Relaxed surfaces of Mo2O7Cu2 (P-1)

Miller indices refer to the conventional cell with roughly a = 6.1 Å, b = 6.2 Å, c = 8.1 Å, alpha = 112.5°, beta = 101.9°, gamma = 104.0°. A slab's termination, or an adsorbate's site, needn't be the most stable one. Unless it was free, the lattice is the bulk crystal's, which may come from another functional.

A (001) slab with CO added as an adsorbate (1 C, 8 Cu, 8 Mo and 29 O atoms), relaxed in r2SCAN+U with the first 15 atoms held:
46
Lattice="6.1046 0 0 -1.5899 6.2344 0 0 0 27.362" pbc="T T F"
O 2.693 3.975 6.099
O 3.178 1.209 6.226
Cu 2.006 5.661 6.332
O 5.142 3.006 7.033
O 6.023 0.314 7.082
Mo 3.296 2.692 7.146
Cu -0.826 4.886 7.151
O 1.546 2.455 8.089
O 0.9 5.188 8.051
Mo -0.091 1.504 8.373
O 4.177 1.648 8.904
O 3.284 4.106 8.905
Mo 1.452 4.275 9.468
O -0.179 3.299 9.739
O 0.439 0.57 9.773
Mo 4.103 3.044 10.602
O 1.536 5.511 10.71
O 2.294 2.722 10.81
Cu 1.698 0.685 11.162
O 4.257 4.532 11.503
Cu 3.517 6.207 11.598
O 4.67 1.78 11.781
O 1.995 0.686 13.077
Cu 1.584 2.496 13.23
O 0.843 4.164 13.347
Cu 4.993 1.775 13.684
O 2.783 5.987 14.042
O 3.557 3.186 14.126
Mo 0.996 5.656 14.244
O 0.092 1.881 15.127
O -0.88 5.374 15.062
Mo 3.67 4.38 15.409
O 1.824 4.562 15.925
O 2.458 0.745 15.961
Mo 0.614 0.925 16.498
O 4.22 3.421 16.769
O 3.546 6.173 16.821
Mo 1.7 5.856 17.678
O 0.696 2.117 17.777
O -0.1 5.518 17.769
Cu -0.708 3.651 18.324
O 3.382 1.095 18.627
Cu 2.757 2.813 18.586
O 2.281 4.57 18.73
C 5.147 3.437 20.087
O 4.982 3.303 21.202

A (001) slab with CO added as an adsorbate (1 C, 8 Cu, 8 Mo and 29 O atoms), relaxed in r2SCAN+U with the first 15 atoms held:
46
Lattice="6.1046 0 0 -1.5899 6.2344 0 0 0 27.362" pbc="T T F"
O 2.693 3.975 6.099
O 3.178 1.209 6.226
Cu 2.006 5.661 6.332
O 5.142 3.006 7.033
O 6.023 0.314 7.082
Mo 3.296 2.692 7.146
Cu -0.826 4.886 7.151
O 1.546 2.455 8.089
O 0.9 5.188 8.051
Mo -0.091 1.504 8.373
O 4.177 1.648 8.904
O 3.284 4.106 8.905
Mo 1.452 4.275 9.468
O -0.179 3.299 9.739
O 0.439 0.57 9.773
Mo 4.103 3.044 10.602
O 1.535 5.51 10.711
O 2.294 2.722 10.809
Cu 1.696 0.685 11.165
O 4.256 4.53 11.504
Cu 3.523 6.209 11.594
O 4.667 1.779 11.781
O 1.99 0.69 13.08
Cu 1.593 2.503 13.233
O 0.843 4.169 13.348
Cu 4.992 1.781 13.685
O 2.779 5.996 14.042
O 3.554 3.193 14.124
Mo 0.996 5.661 14.244
O 0.088 1.883 15.133
O -0.877 5.373 15.069
Mo 3.672 4.381 15.414
O 1.822 4.564 15.928
O 2.454 0.747 15.97
Mo 0.611 0.925 16.5
O 4.218 3.409 16.764
O 3.545 6.161 16.813
Mo 1.701 5.847 17.682
O 0.655 2.105 17.786
O -0.093 5.504 17.779
Cu -0.658 3.622 18.324
O 3.403 1.087 18.628
Cu 2.917 2.849 18.62
O 2.29 4.56 18.728
C 4.997 3.457 20.062
O 4.751 3.363 21.169

A (001) slab with CO added as an adsorbate (1 C, 8 Cu, 8 Mo and 29 O atoms), relaxed in r2SCAN+U with the first 15 atoms held:
46
Lattice="6.1046 0 0 -1.5899 6.2344 0 0 0 27.362" pbc="T T F"
O 2.693 3.975 6.099
O 3.178 1.209 6.226
Cu 2.006 5.661 6.332
O 5.142 3.006 7.033
O 6.023 0.314 7.082
Mo 3.296 2.692 7.146
Cu -0.826 4.886 7.151
O 1.546 2.455 8.089
O 0.9 5.188 8.051
Mo -0.091 1.504 8.373
O 4.177 1.648 8.904
O 3.284 4.106 8.905
Mo 1.452 4.275 9.468
O -0.179 3.299 9.739
O 0.439 0.57 9.773
Mo 4.101 3.026 10.605
O 1.529 5.502 10.716
O 2.295 2.711 10.78
Cu 1.676 0.699 11.194
O 4.265 4.501 11.525
Cu 3.569 6.197 11.555
O 4.658 1.748 11.772
O 2.024 0.69 13.094
Cu 1.527 2.473 13.303
O 0.842 4.169 13.352
Cu 5.018 1.736 13.662
O 2.801 5.968 14.084
O 3.581 3.167 14.159
Mo 1.011 5.654 14.259
O 0.107 1.857 15.114
O -0.856 5.361 15.095
Mo 3.684 4.369 15.428
O 1.841 4.551 15.945
O 2.476 0.749 15.965
Mo 0.635 0.926 16.507
O 4.235 3.438 16.814
O 3.554 6.18 16.828
Mo 1.728 5.86 17.695
O 0.716 2.123 17.778
O -0.079 5.538 17.772
Cu -0.714 3.695 18.369
O 3.42 1.096 18.646
Cu 2.779 2.812 18.575
O 2.284 4.566 18.749
C -0.873 3.46 20.135
O 5.124 3.311 21.255

A (001) slab with H2O added as an adsorbate (8 Cu, 2 H, 8 Mo and 29 O atoms), relaxed in r2SCAN+U with the first 15 atoms held:
47
Lattice="6.1046 0 0 -1.5899 6.2344 0 0 0 27.362" pbc="T T F"
O 2.693 3.975 6.099
O 3.178 1.209 6.226
Cu 2.006 5.661 6.332
O 5.142 3.006 7.033
O 6.023 0.314 7.082
Mo 3.296 2.692 7.146
Cu -0.826 4.886 7.151
O 1.546 2.455 8.089
O 0.9 5.188 8.051
Mo -0.091 1.504 8.373
O 4.177 1.648 8.904
O 3.284 4.106 8.905
Mo 1.452 4.275 9.468
O -0.179 3.299 9.739
O 0.439 0.57 9.773
Mo 4.103 3.046 10.602
O 1.533 5.51 10.711
O 2.294 2.721 10.807
Cu 1.705 0.693 11.16
O 4.254 4.533 11.504
Cu 3.531 6.215 11.596
O 4.667 1.781 11.782
O 1.992 0.688 13.078
Cu 1.575 2.497 13.241
O 0.816 4.162 13.342
Cu 4.981 1.777 13.688
O 2.771 5.974 14.046
O 3.53 3.188 14.118
Mo 0.967 5.647 14.247
O 0.083 1.897 15.127
O -0.884 5.387 15.073
Mo 3.624 4.411 15.374
O 1.787 4.58 15.93
O 2.459 0.771 15.957
Mo 0.608 0.932 16.497
O 4.159 3.45 16.767
O 3.523 6.185 16.809
Mo 1.697 5.934 17.673
O 0.661 2.101 17.793
O -0.101 5.587 17.798
Cu -0.665 3.66 18.129
Cu 2.939 2.942 18.497
O 3.412 1.175 18.617
O 2.248 4.626 18.767
H 0.875 4.041 19.912
O -0.005 3.641 20.068
H 0.18 2.711 20.239

A (001) slab with H2O added as an adsorbate (8 Cu, 2 H, 8 Mo and 29 O atoms), relaxed in r2SCAN+U with the first 15 atoms held:
47
Lattice="6.1046 0 0 -1.5899 6.2344 0 0 0 27.362" pbc="T T F"
O 2.693 3.975 6.099
O 3.178 1.209 6.226
Cu 2.006 5.661 6.332
O 5.142 3.006 7.033
O 6.023 0.314 7.082
Mo 3.296 2.692 7.146
Cu -0.826 4.886 7.151
O 1.546 2.455 8.089
O 0.9 5.188 8.051
Mo -0.091 1.504 8.373
O 4.177 1.648 8.904
O 3.284 4.106 8.905
Mo 1.452 4.275 9.468
O -0.179 3.299 9.739
O 0.439 0.57 9.773
Mo 4.104 3.03 10.606
O 1.527 5.501 10.717
O 2.297 2.712 10.779
Cu 1.681 0.699 11.189
O 4.268 4.506 11.524
Cu 3.574 6.203 11.564
O 4.656 1.751 11.773
O 2.004 0.686 13.096
Cu 1.499 2.469 13.292
O 0.802 4.162 13.339
Cu 4.989 1.74 13.672
O 3.54 3.17 14.134
O 2.772 5.953 14.086
Mo 0.966 5.637 14.258
O 0.082 1.875 15.122
O -0.873 5.366 15.102
Mo 3.627 4.389 15.388
O 1.788 4.559 15.946
O 2.462 0.761 15.965
Mo 0.615 0.92 16.501
O 4.157 3.445 16.795
O 3.524 6.176 16.811
Mo 1.712 5.904 17.688
O 0.667 2.084 17.801
O -0.087 5.579 17.798
Cu -0.672 3.658 18.151
Cu 2.948 2.902 18.499
O 3.44 1.138 18.642
O 2.26 4.592 18.774
H 0.886 4.038 19.921
O -0.002 3.658 20.078
H 0.163 2.73 20.286

A (001) slab (8 Cu, 8 Mo and 28 O atoms), relaxed in r2SCAN+U with the first 15 atoms held:
44
Lattice="6.1046 0 0 -1.5899 6.2344 0 0 0 27.362" pbc="T T F"
O 2.693 3.975 6.099
O 3.178 1.209 6.226
Cu 2.006 5.661 6.332
O 5.142 3.006 7.033
O 6.023 0.314 7.082
Mo 3.296 2.692 7.146
Cu -0.826 4.886 7.151
O 1.546 2.455 8.089
O 0.9 5.188 8.051
Mo -0.091 1.504 8.373
O 4.177 1.648 8.904
O 3.284 4.106 8.905
Mo 1.452 4.275 9.468
O -0.179 3.299 9.739
O 0.439 0.57 9.773
Mo 4.104 3.03 10.607
O 1.527 5.5 10.717
O 2.298 2.713 10.779
Cu 1.681 0.697 11.188
O 4.267 4.504 11.526
Cu 3.576 6.202 11.565
O 4.656 1.75 11.772
O 2.017 0.673 13.091
Cu 1.505 2.454 13.296
O 0.817 4.153 13.337
Cu 4.993 1.727 13.674
O 3.557 3.159 14.146
O 2.785 5.946 14.083
Mo 0.981 5.628 14.256
O 0.128 1.853 15.09
O -0.841 5.358 15.124
Mo 3.633 4.382 15.397
O 2.496 0.775 15.958
O 1.8 4.552 15.958
Mo 0.659 0.919 16.489
O 4.184 3.468 16.814
O 3.538 6.202 16.774
Cu -0.196 3.771 17.715
Mo 1.787 5.965 17.716
O 0.649 2.11 17.78
O -0.06 5.652 17.83
Cu 3.076 2.996 18.53
O 3.497 1.214 18.636
O 2.387 4.681 18.763
